Relaxed structures: I41/a CaZnF4(001) on Fd-3m Si(110)

3 cells of CaZnF4(001) on 4 of Si(110), with [100] along [001]; the film is strained by +3.7% and −2.3% in the plane and −0.3% along its normal. The learned potential PET-MAD placed the film on the substrate, for up to three pairs of terminations. DFT then relaxed up to 6 Å on each side of the interface, with the rest of the substrate held and the rest of the film rigid, and the same atoms of each slab alone.

The interface (21 Ca, 84 F, 8 H, 96 Si and 21 Zn atoms), relaxed in r2SCAN+rVV10:
230
Lattice="0 5.431 0 -15.3612 0 0 0 0 56" pbc="T T F"
H -15.353 2.223 6.766
H -11.513 2.223 6.766
H -7.673 2.223 6.766
H -3.832 2.223 6.766
H -13.43 4.58 6.765
H -9.589 4.58 6.765
H -5.749 4.58 6.765
H -1.909 4.58 6.765
Si -13.434 0.02 7.981
Si -9.593 0.02 7.981
Si -5.753 0.02 7.981
Si -1.913 0.02 7.981
Si -15.353 1.355 7.982
Si -11.513 1.355 7.982
Si -7.672 1.355 7.982
Si -3.832 1.355 7.982
Si -15.355 2.723 9.882
Si -11.515 2.723 9.882
Si -7.675 2.723 9.882
Si -3.834 2.723 9.882
Si -13.434 4.077 9.88
Si -9.594 4.077 9.88
Si -5.754 4.077 9.88
Si -1.913 4.077 9.88
Si -13.439 0.004 11.795
Si -9.598 0.004 11.795
Si -5.758 0.004 11.795
Si -1.918 0.004 11.795
Si -15.357 1.359 11.794
Si -11.517 1.359 11.794
Si -7.677 1.359 11.794
Si -3.836 1.359 11.794
Si -11.521 2.716 13.709
Si -7.681 2.716 13.709
Si -3.84 2.716 13.709
Si 0 2.716 13.709
Si -13.441 4.073 13.709
Si -9.601 4.073 13.709
Si -5.76 4.073 13.709
Si -1.92 4.073 13.709
Si -13.441 0 15.629
Si -9.601 0 15.629
Si -5.76 0 15.629
Si -1.92 0 15.629
Si -11.521 1.358 15.629
Si -7.681 1.358 15.629
Si -3.84 1.358 15.629
Si 0 1.358 15.629
Si -11.521 2.716 17.549
Si -7.681 2.716 17.549
Si -3.84 2.716 17.549
Si 0 2.716 17.549
Si -13.441 4.073 17.549
Si -9.601 4.073 17.549
Si -5.76 4.073 17.549
Si -1.92 4.073 17.549
Si -13.441 0 19.469
Si -9.601 0 19.469
Si -5.76 0 19.469
Si -1.92 0 19.469
Si -11.521 1.358 19.469
Si -7.681 1.358 19.469
Si -3.84 1.358 19.469
Si 0 1.358 19.469
Si -11.521 2.716 21.389
Si -7.681 2.716 21.389
Si -3.84 2.716 21.389
Si 0 2.716 21.389
Si -13.441 4.073 21.389
Si -9.601 4.073 21.389
Si -5.76 4.073 21.389
Si -1.92 4.073 21.389
Si -13.441 0 23.309
Si -9.601 0 23.309
Si -5.76 0 23.309
Si -1.92 0 23.309
Si -11.521 1.358 23.309
Si -7.681 1.358 23.309
Si -3.84 1.358 23.309
Si 0 1.358 23.309
Si -11.499 2.715 25.212
Si -7.671 2.722 25.229
Si -0.001 2.746 25.181
Si -13.427 4.058 25.241
Si -1.961 4.053 25.194
Si -3.869 2.703 25.268
Si -9.582 4.093 25.286
Si -5.749 4.101 25.256
Si -1.981 0.059 27.038
Si -0.011 1.29 27
Si -11.53 1.287 27.072
Si -7.631 1.348 27.136
Si -13.459 5.388 27.187
Si -5.731 5.421 27.211
Si -3.872 1.432 27.276
Si -9.573 5.424 27.27
Si -0.037 2.722 28.788
Si -1.953 4.06 28.844
Si -11.573 2.724 28.867
Si -7.529 2.871 28.896
Si -13.507 4.024 29.14
Si -3.9 2.858 29.248
Si -9.601 3.95 29.158
Si -5.756 4.359 29.301
F -0.173 1.769 30.147
F -11.699 1.66 30.162
F -1.714 5.044 30.18
F -7.423 1.913 30.264
Zn -9.238 4.029 31.511
Zn -13.988 4.214 31.469
F -9.118 0.597 31.738
Zn -3.764 3.078 31.657
Ca -6.744 0.674 31.994
Ca -1.227 0.885 32.002
F -14.395 0.554 32.236
Ca -11.28 0.985 32.23
F -0.08 3.277 32.523
F -7.594 4.091 32.604
F -12.378 4.411 32.575
F -2.742 4.497 32.619
F -5.29 2.427 32.683
F -10.201 2.894 32.805
F -2.74 1.931 33.358
F -5.275 5.229 33.542
F -12.679 1.844 33.714
F -7.547 1.584 33.836
F -10.344 5.41 33.923
F -0.699 0.323 34.048
Zn -14.209 0.891 34.445
Zn -3.937 0.797 34.506
Ca -6.437 3.474 34.507
Ca -1.356 3.62 34.525
Ca -11.569 3.604 34.598
Zn -8.954 0.859 34.892
F -15.015 2.386 35.436
F -13.29 4.895 35.4
F -4.792 2.214 35.504
F -3.025 4.853 35.497
F -9.963 2.293 35.633
F -8.048 4.753 35.588
F -12.51 2.224 36.331
F -7.39 2.224 36.331
F -2.269 2.224 36.331
F -10.649 4.863 36.331
F -5.528 4.863 36.331
F -0.408 4.863 36.331
Zn -11.582 0.825 37.292
Zn -6.461 0.825 37.292
Zn -1.341 0.825 37.292
Ca -14.141 3.541 37.339
Ca -9.021 3.541 37.339
Ca -3.9 3.541 37.339
F -10.261 1.802 38.31
F -5.141 1.802 38.31
F -0.021 1.802 38.31
F -12.904 5.283 38.309
F -7.784 5.283 38.309
F -2.663 5.283 38.309
F -12.903 2.566 39.062
F -7.782 2.566 39.062
F -2.662 2.566 39.062
F -10.263 4.518 39.062
F -5.143 4.518 39.062
F -0.022 4.518 39.062
Ca -14.142 0.826 40.034
Ca -9.021 0.826 40.034
Ca -3.901 0.826 40.034
Zn -11.582 3.539 40.082
Zn -6.461 3.539 40.082
Zn -1.341 3.539 40.082
F -10.648 2.145 41.042
F -5.527 2.145 41.042
F -0.407 2.145 41.042
F -12.507 4.942 41.038
F -7.386 4.942 41.038
F -2.266 4.942 41.038
F -13.209 2.147 41.776
F -8.088 2.147 41.776
F -2.968 2.147 41.776
F -15.07 4.939 41.776
F -9.95 4.939 41.776
F -4.829 4.939 41.776
Zn -14.142 3.54 42.738
Zn -9.022 3.54 42.738
Zn -3.901 3.54 42.738
Ca -11.581 0.826 42.784
Ca -6.46 0.826 42.784
Ca -1.34 0.826 42.784
F -10.344 2.567 43.755
F -5.224 2.567 43.755
F -0.103 2.567 43.755
F -12.822 4.517 43.755
F -7.701 4.517 43.755
F -2.581 4.517 43.755
F -10.368 5.296 44.548
F -5.248 5.296 44.548
F -0.127 5.296 44.548
F -12.792 1.79 44.55
F -7.671 1.79 44.55
F -2.551 1.79 44.55
Zn -14.144 0.83 45.541
Zn -9.024 0.83 45.541
Zn -3.903 0.83 45.541
Ca -11.583 3.545 45.505
Ca -6.462 3.545 45.505
Ca -1.342 3.545 45.505
F -15.032 2.284 46.431
F -9.912 2.284 46.431
F -4.792 2.284 46.431
F -13.243 4.816 46.434
F -8.122 4.816 46.434
F -3.002 4.816 46.434
F -12.506 2.228 47.345
F -7.386 2.228 47.345
F -2.265 2.228 47.345
F -10.651 4.872 47.344
F -5.53 4.872 47.344
F -0.41 4.872 47.344
Ca -14.14 3.548 48.186
Ca -9.02 3.548 48.186
Ca -3.9 3.548 48.186
Zn -11.581 0.833 48.358
Zn -6.46 0.833 48.358
Zn -1.34 0.833 48.358
F -10.306 1.981 49.162
F -5.186 1.981 49.162
F -0.065 1.981 49.162
F -12.853 5.113 49.166
F -7.733 5.113 49.166
F -2.612 5.113 49.166

The strained slab of I41/a CaZnF4(001) alone (21 Ca, 84 F and 21 Zn atoms), relaxed in r2SCAN+rVV10:
126
Lattice="0 5.431 0 -15.3612 0 0 0 0 32" pbc="T T F"
F -13.05 2.235 6.88
F -7.93 2.234 6.88
F -2.809 2.233 6.88
F -15.22 4.927 6.88
F -10.1 4.928 6.881
F -4.98 4.928 6.881
Zn -14.139 3.578 7.646
Zn -9.019 3.578 7.646
Zn -3.899 3.578 7.646
Ca -11.579 0.862 7.896
Ca -6.458 0.862 7.897
Ca -1.337 0.861 7.897
F -10.35 2.609 8.696
F -5.229 2.608 8.696
F -0.108 2.608 8.695
F -12.803 4.544 8.692
F -7.682 4.543 8.692
F -2.562 4.543 8.692
F -12.782 1.791 9.641
F -7.661 1.79 9.642
F -2.54 1.79 9.641
F -10.371 5.36 9.638
F -5.25 5.359 9.638
F -0.129 5.359 9.638
Ca -11.579 3.577 10.49
Ca -6.458 3.576 10.49
Ca -1.338 3.576 10.49
Zn -14.139 0.862 10.637
Zn -9.019 0.862 10.638
Zn -3.899 0.861 10.637
F -15.069 2.298 11.524
F -9.949 2.298 11.524
F -4.828 2.298 11.524
F -13.201 4.861 11.524
F -8.08 4.861 11.524
F -2.96 4.861 11.524
F -12.506 2.261 12.286
F -7.385 2.261 12.286
F -2.265 2.261 12.286
F -10.644 4.9 12.286
F -5.524 4.9 12.286
F -0.404 4.9 12.286
Zn -11.578 0.862 13.247
Zn -6.457 0.862 13.247
Zn -1.337 0.862 13.247
Ca -14.137 3.578 13.294
Ca -9.016 3.578 13.294
Ca -3.896 3.578 13.294
F -10.257 1.839 14.265
F -5.137 1.839 14.265
F -0.016 1.839 14.265
F -12.9 5.32 14.264
F -7.779 5.32 14.264
F -2.659 5.32 14.264
F -12.898 2.604 15.017
F -7.778 2.604 15.017
F -2.658 2.604 15.017
F -10.259 4.555 15.017
F -5.139 4.555 15.017
F -0.018 4.555 15.017
Ca -14.138 0.863 15.989
Ca -9.017 0.863 15.989
Ca -3.897 0.863 15.989
Zn -11.577 3.577 16.037
Zn -6.457 3.577 16.037
Zn -1.337 3.577 16.037
F -10.644 2.182 16.997
F -5.523 2.182 16.997
F -0.403 2.182 16.997
F -12.503 4.979 16.993
F -7.382 4.979 16.993
F -2.262 4.979 16.993
F -13.204 2.184 17.731
F -8.084 2.184 17.731
F -2.964 2.184 17.731
F -15.066 4.976 17.731
F -9.945 4.976 17.731
F -4.825 4.976 17.731
Ca -11.577 0.863 18.739
Ca -6.456 0.863 18.739
Ca -1.336 0.863 18.739
Zn -14.138 3.578 18.692
Zn -9.017 3.578 18.692
Zn -3.897 3.578 18.692
F -10.34 2.605 19.709
F -5.219 2.605 19.709
F -0.099 2.605 19.709
F -12.817 4.555 19.71
F -7.697 4.555 19.71
F -2.577 4.555 19.71
F -12.787 1.827 20.505
F -7.667 1.827 20.505
F -2.546 1.827 20.505
F -10.364 5.333 20.503
F -5.244 5.333 20.503
F -0.123 5.333 20.503
Zn -14.14 0.867 21.495
Zn -9.019 0.867 21.495
Zn -3.899 0.867 21.495
Ca -11.579 3.582 21.46
Ca -6.458 3.582 21.46
Ca -1.338 3.582 21.46
F -15.028 2.321 22.386
F -9.908 2.321 22.386
F -4.787 2.321 22.386
F -13.239 4.853 22.389
F -8.118 4.853 22.389
F -2.998 4.853 22.389
F -12.502 2.266 23.3
F -7.381 2.266 23.3
F -2.261 2.266 23.3
F -10.646 4.91 23.299
F -5.526 4.91 23.299
F -0.406 4.91 23.299
Ca -14.136 3.586 24.141
Ca -9.016 3.586 24.141
Ca -3.895 3.586 24.141
Zn -11.576 0.87 24.312
Zn -6.456 0.87 24.312
Zn -1.336 0.87 24.312
F -10.302 2.018 25.117
F -5.181 2.018 25.117
F -0.061 2.018 25.117
F -12.849 5.15 25.12
F -7.728 5.15 25.12
F -2.608 5.15 25.12
